Relaxed point defects in Mg3Ga2S6 (R-3m)

Each is one defect in a periodic cell, named by the atoms that it adds and removes. Nearby atoms may have rearranged, and its site needn't be the most stable one. Unless it was free, the lattice is the bulk crystal's, which may come from another functional.

One Mg vacancy (Ga18Mg26S54), relaxed in r2SCAN:
98
Lattice="5.5489 9.611 0 -16.6468 -9.611 0 -9.2482 -5.3395 18.5055" pbc="T T T"
Mg -14.786 -6.469 0.042
Mg -11.039 0.021 0.042
Mg -7.427 0.016 0.054
S -11.081 -4.281 1.424
S -9.232 -1.139 1.443
S -7.329 2.157 1.443
S -0.068 2.175 1.443
S -7.405 -4.261 1.505
S -5.517 -1.087 1.514
S -3.712 2.136 1.505
S -1.81 -1.045 1.556
S 1.849 5.293 1.556
Mg -12.869 -5.369 2.792
Mg -11.033 -2.19 2.793
Mg -1.822 1.174 2.937
Mg -0.079 4.194 2.937
Mg -9.3 -5.31 2.983
Mg -7.4 -2.096 3.013
Mg -3.702 -2.135 3.019
Mg -5.585 1.048 3.013
S -11.187 -6.408 4.335
S -12.909 -3.226 4.286
S -9.293 -3.128 4.335
S -7.35 -0.029 4.416
S -3.573 0.014 4.365
S -1.96 3.266 4.381
S 0.051 6.289 4.365
S -16.245 -8.927 4.526
S -15.189 -7.098 4.526
Ga -11.133 -6.415 6.514
Ga -13.001 -3.174 6.462
Ga -9.261 -3.172 6.514
Ga -3.688 0.021 6.542
Ga -0.014 6.385 6.542
Ga -7.312 -0.051 6.554
Ga -1.908 3.236 6.563
Ga -16.58 -9.462 6.717
Ga -14.894 -6.542 6.718
S -13.026 -5.34 7.434
S -11.137 -2.069 7.434
S -20.356 -11.742 7.511
S -9.321 -5.298 7.52
S -18.52 -8.494 7.591
S -16.702 -5.346 7.591
S -7.402 -2.183 7.56
S -5.511 1.093 7.56
S -9.156 1.013 7.766
S -14.792 -6.408 10.971
S -12.941 -3.207 10.973
S -9.245 -3.203 10.966
S -11.094 -0.002 10.978
S -7.39 -0.004 10.972
S -3.694 -0.003 10.976
S -5.545 3.202 10.966
S -1.847 3.201 10.97
S 0.007 6.407 10.969
Ga -18.493 -8.543 11.968
Ga -16.645 -5.339 11.958
Ga -12.941 -5.343 11.963
Ga -14.792 -2.139 11.967
Ga -11.092 -2.14 11.967
Ga -7.394 -2.14 11.961
Ga -9.239 1.066 11.961
Ga -5.544 1.067 11.964
Ga -3.696 4.272 11.959
S -18.489 -8.547 14.148
S -16.642 -5.342 14.137
S -12.94 -5.347 14.143
S -14.789 -2.139 14.147
S -11.091 -2.14 14.146
S -7.395 -2.143 14.14
S -9.237 1.066 14.142
S -5.547 1.069 14.143
S -3.693 4.273 14.138
Mg -20.345 -9.611 15.492
Mg -18.492 -6.407 15.487
Mg -14.793 -6.41 15.483
Mg -16.643 -3.207 15.488
Mg -12.937 -3.212 15.494
Mg -9.244 -3.206 15.5
Mg -11.084 -0.004 15.493
Mg -7.393 -0.011 15.491
Mg -5.537 3.206 15.492
S -22.203 -10.676 16.99
S -20.352 -7.469 16.991
S -16.621 -7.469 16.987
S -18.49 -4.275 16.992
S -14.79 -4.297 16.987
S -11.095 -4.289 17.003
S -12.94 -1.072 17.001
S -9.231 -1.061 17.002
S -7.388 2.13 17.039
Mg -18.459 -8.509 18.465
Mg -12.946 -5.322 18.498
Mg -14.808 -2.185 18.465
Mg -11.095 -2.137 18.496
Mg -9.263 1.057 18.498
Mg -5.544 1.066 18.458
